Relaxed surfaces of Fe4CoAl2 (R-3m)

Miller indices refer to the conventional cell with roughly a = 4.0 Å, c = 17.5 Å. A slab's termination, or an adsorbate's site, needn't be the most stable one. Unless it was free, the lattice is the bulk crystal's, which may come from another functional.

A (11-20) slab with H added as an adsorbate (8 Al, 4 Co, 16 Fe and 1 H atoms, net moment 40.3 μB), relaxed in RPBE with the first 14 atoms held:
29
Lattice="6.3582 0 0 -2.6372 6.584 0 0 0 20.2823" pbc="T T F"
Al 4.683 1.811 5.746
Al -0.962 4.773 5.746
Fe 0.745 2.86 5.777
Fe 2.976 3.724 5.777
Co 0 0 5.946
Fe 2.255 0.907 5.878
Fe 1.466 5.677 5.878
Fe 2.762 2.381 7.842
Co -1.319 3.292 7.833
Fe 0.959 4.203 7.842
Fe 4.288 0.433 7.864
Al 0.363 1.429 7.897
Al 3.358 5.155 7.897
Fe -0.567 6.151 7.864
Fe 2.288 0.914 9.922
Al 4.685 1.842 9.894
Fe 0.761 2.864 9.928
Fe 2.982 3.718 9.899
Al -0.947 4.715 9.884
Fe 1.454 5.667 9.921
Co -2.618 6.577 9.945
Co 5.05 3.261 11.83
Fe 2.79 2.391 11.883
Fe 0.955 4.208 11.922
Fe 4.275 0.414 12.041
Al 0.366 1.466 12.02
Al 3.403 5.099 11.979
Fe -0.572 6.151 11.969
H 0.766 5.72 12.985

A (11-20) slab with H added as an adsorbate (8 Al, 4 Co, 16 Fe and 1 H atoms, net moment 40.1 μB), relaxed in RPBE with the first 14 atoms held:
29
Lattice="6.3582 0 0 -2.6372 6.584 0 0 0 20.2823" pbc="T T F"
Al 4.683 1.811 5.746
Al -0.962 4.773 5.746
Fe 0.745 2.86 5.777
Fe 2.976 3.724 5.777
Co 0 0 5.946
Fe 2.255 0.907 5.878
Fe 1.466 5.677 5.878
Fe 2.762 2.381 7.842
Co -1.319 3.292 7.833
Fe 0.959 4.203 7.842
Fe 4.288 0.433 7.864
Al 0.363 1.429 7.897
Al 3.358 5.155 7.897
Fe -0.567 6.151 7.864
Co 0 0 9.944
Fe 2.28 0.915 9.922
Al 4.677 1.852 9.887
Fe 0.748 2.864 9.913
Fe 2.973 3.72 9.913
Al -0.956 4.732 9.887
Fe 1.441 5.669 9.922
Co -1.319 3.292 11.825
Fe 2.777 2.385 11.888
Fe 0.944 4.199 11.888
Fe 4.276 0.42 12.01
Al 0.341 1.465 11.995
Al 3.38 5.119 11.995
Fe -0.555 6.164 12.01
H 3.179 0 13.227

A (11-20) slab (8 Al, 4 Co and 16 Fe atoms, net moment 40.7 μB), relaxed in RPBE with the first 14 atoms held:
28
Lattice="6.3582 0 0 -2.6372 6.584 0 0 0 20.2823" pbc="T T F"
Al 4.683 1.811 5.746
Al -0.962 4.773 5.746
Fe 0.745 2.86 5.777
Fe 2.976 3.724 5.777
Co 0 0 5.946
Fe 2.255 0.907 5.878
Fe 1.466 5.677 5.878
Fe 2.762 2.381 7.842
Co -1.319 3.292 7.833
Fe 0.959 4.203 7.842
Fe 4.288 0.433 7.864
Al 0.363 1.429 7.897
Al 3.358 5.155 7.897
Fe -0.567 6.151 7.864
Co 6.357 0.001 9.946
Fe 2.281 0.911 9.936
Al 4.676 1.864 9.88
Fe 0.75 2.857 9.913
Fe 2.971 3.727 9.912
Al -0.957 4.721 9.882
Fe 1.441 5.672 9.937
Co 5.041 3.286 11.828
Fe 2.787 2.387 11.895
Fe 0.939 4.198 11.894
Fe 4.299 0.433 11.998
Al 0.361 1.482 12.029
Al 3.368 5.099 12.028
Fe -0.568 6.153 11.997

A (11-20) slab with H added as an adsorbate (10 Al, 5 Co, 20 Fe and 1 H atoms, net moment 57.2 μB), relaxed in r2SCAN with the first 21 atoms held:
36
Lattice="6.279 0 0 -2.6498 6.5492 0 0 0 22.2979" pbc="T T F"
Al 4.618 1.813 5.77
Fe 0.714 2.842 5.761
Fe 2.915 3.707 5.761
Al -0.988 4.736 5.77
Fe 2.2 0.917 5.875
Fe 1.429 5.632 5.875
Co 0 0 5.968
Fe 4.225 0.423 7.849
Fe 2.725 2.385 7.834
Co -1.325 3.275 7.849
Fe 0.904 4.165 7.834
Fe -0.596 6.126 7.849
Al 0.342 1.436 7.887
Al 3.287 5.113 7.887
Co 0 0 9.899
Fe 2.215 0.909 9.899
Al 4.6 1.866 9.899
Fe 0.74 2.857 9.899
Fe 2.889 3.692 9.899
Al -0.971 4.683 9.899
Fe 1.414 5.64 9.899
Fe 4.206 0.424 11.932
Al 0.332 1.421 11.93
Al 3.284 5.119 11.905
Fe -0.604 6.124 11.938
Fe 2.72 2.401 11.976
Co 4.946 3.27 11.952
Fe 0.903 4.162 11.963
Fe 2.217 0.907 13.893
Fe 1.439 5.649 13.915
Co -2.623 6.486 13.894
Al 4.633 1.796 14.014
Fe 0.749 2.827 14.046
Al -0.92 4.717 13.98
Fe 2.955 3.738 14.083
H 2.865 5.355 14.938

A (11-20) slab with H added as an adsorbate (10 Al, 5 Co, 20 Fe and 1 H atoms, net moment 57.3 μB), relaxed in r2SCAN with the first 21 atoms held:
36
Lattice="6.279 0 0 -2.6498 6.5492 0 0 0 22.2979" pbc="T T F"
Al 4.618 1.813 5.77
Fe 0.714 2.842 5.761
Fe 2.915 3.707 5.761
Al -0.988 4.736 5.77
Fe 2.2 0.917 5.875
Fe 1.429 5.632 5.875
Co 0 0 5.968
Fe 4.225 0.423 7.849
Fe 2.725 2.385 7.834
Co -1.325 3.275 7.849
Fe 0.904 4.165 7.834
Fe -0.596 6.126 7.849
Al 0.342 1.436 7.887
Al 3.287 5.113 7.887
Co 0 0 9.899
Fe 2.215 0.909 9.899
Al 4.6 1.866 9.899
Fe 0.74 2.857 9.899
Fe 2.889 3.692 9.899
Al -0.971 4.683 9.899
Fe 1.414 5.64 9.899
Fe 4.232 0.417 11.938
Al 0.352 1.438 11.912
Al 3.286 5.091 11.922
Fe 2.742 2.376 11.956
Co -1.318 3.274 11.959
Fe 0.904 4.157 11.958
Fe -0.589 6.135 11.978
Co -2.622 6.525 13.832
Fe 1.444 5.632 13.907
Fe 2.243 0.903 13.994
Al 4.671 1.803 13.988
Fe 0.737 2.852 14.024
Al -0.963 4.723 14.046
Fe 2.932 3.682 14.076
H 2.07 2.378 15.029

A (11-20) slab with H added as an adsorbate (10 Al, 5 Co, 20 Fe and 1 H atoms, net moment 57.1 μB), relaxed in r2SCAN with the first 21 atoms held:
36
Lattice="6.279 0 0 -2.6498 6.5492 0 0 0 22.2979" pbc="T T F"
Al 4.618 1.813 5.77
Fe 0.714 2.842 5.761
Fe 2.915 3.707 5.761
Al -0.988 4.736 5.77
Fe 2.2 0.917 5.875
Fe 1.429 5.632 5.875
Co 0 0 5.968
Fe 4.225 0.423 7.849
Fe 2.725 2.385 7.834
Co -1.325 3.275 7.849
Fe 0.904 4.165 7.834
Fe -0.596 6.126 7.849
Al 0.342 1.436 7.887
Al 3.287 5.113 7.887
Co 0 0 9.899
Fe 2.215 0.909 9.899
Al 4.6 1.866 9.899
Fe 0.74 2.857 9.899
Fe 2.889 3.692 9.899
Al -0.971 4.683 9.899
Fe 1.414 5.64 9.899
Al 0.349 1.456 11.92
Al 3.28 5.094 11.92
Fe 4.229 0.418 11.957
Fe 2.733 2.384 11.955
Co -1.325 3.275 11.955
Fe 0.896 4.165 11.955
Fe -0.6 6.131 11.957
Co 0 0 13.833
Fe 2.21 0.913 13.928
Fe 1.419 5.637 13.928
Al 4.634 1.836 14.01
Al -1.005 4.713 14.01
Fe 0.736 2.855 14.056
Fe 2.893 3.694 14.056
H 1.815 3.275 15.286

A (11-20) slab with N added as an adsorbate (10 Al, 5 Co, 20 Fe and 1 N atoms, net moment 56.3 μB), relaxed in r2SCAN with the first 21 atoms held:
36
Lattice="6.279 0 0 -2.6498 6.5492 0 0 0 22.2979" pbc="T T F"
Al 4.618 1.813 5.77
Fe 0.714 2.842 5.761
Fe 2.915 3.707 5.761
Al -0.988 4.736 5.77
Fe 2.2 0.917 5.875
Fe 1.429 5.632 5.875
Co 0 0 5.968
Fe 4.225 0.423 7.849
Fe 2.725 2.385 7.834
Co -1.325 3.275 7.849
Fe 0.904 4.165 7.834
Fe -0.596 6.126 7.849
Al 0.342 1.436 7.887
Al 3.287 5.113 7.887
Co 0 0 9.899
Fe 2.215 0.909 9.899
Al 4.6 1.866 9.899
Fe 0.74 2.857 9.899
Fe 2.889 3.692 9.899
Al -0.971 4.683 9.899
Fe 1.414 5.64 9.899
Fe 4.236 0.422 11.932
Al 0.356 1.443 11.917
Al 3.291 5.105 11.93
Fe -0.575 6.137 11.944
Fe 2.735 2.395 11.955
Co -1.311 3.28 11.963
Fe 0.905 4.167 11.961
Co 6.263 0.018 13.828
Fe 1.401 5.656 13.894
Fe 2.205 0.935 13.997
Al 4.609 1.808 13.964
Al -1.01 4.78 14.024
Fe 0.589 2.848 14.078
Fe 2.922 3.72 14.067
N 2.064 2.467 15.02

A (11-20) slab (10 Al, 5 Co and 20 Fe atoms, net moment 57.4 μB), relaxed in r2SCAN with the first 21 atoms held:
35
Lattice="6.279 0 0 -2.6498 6.5492 0 0 0 22.2979" pbc="T T F"
Al 4.618 1.813 5.77
Fe 0.714 2.842 5.761
Fe 2.915 3.707 5.761
Al -0.988 4.736 5.77
Fe 2.2 0.917 5.875
Fe 1.429 5.632 5.875
Co 0 0 5.968
Fe 4.225 0.423 7.849
Fe 2.725 2.385 7.834
Co -1.325 3.275 7.849
Fe 0.904 4.165 7.834
Fe -0.596 6.126 7.849
Al 0.342 1.436 7.887
Al 3.287 5.113 7.887
Co 0 0 9.899
Fe 2.215 0.909 9.899
Al 4.6 1.866 9.899
Fe 0.74 2.857 9.899
Fe 2.889 3.692 9.899
Al -0.971 4.683 9.899
Fe 1.414 5.64 9.899
Al 0.338 1.437 11.911
Al 3.285 5.113 11.914
Fe 4.223 0.423 11.95
Fe 2.721 2.385 11.966
Co 4.952 3.276 11.954
Fe 0.901 4.167 11.967
Fe -0.598 6.13 11.952
Co 6.273 0.006 13.835
Fe 2.191 0.921 13.929
Fe 1.422 5.634 13.924
Al 4.608 1.812 14.031
Fe 0.699 2.842 14.043
Fe 2.906 3.707 14.04
Al -0.996 4.743 14.035
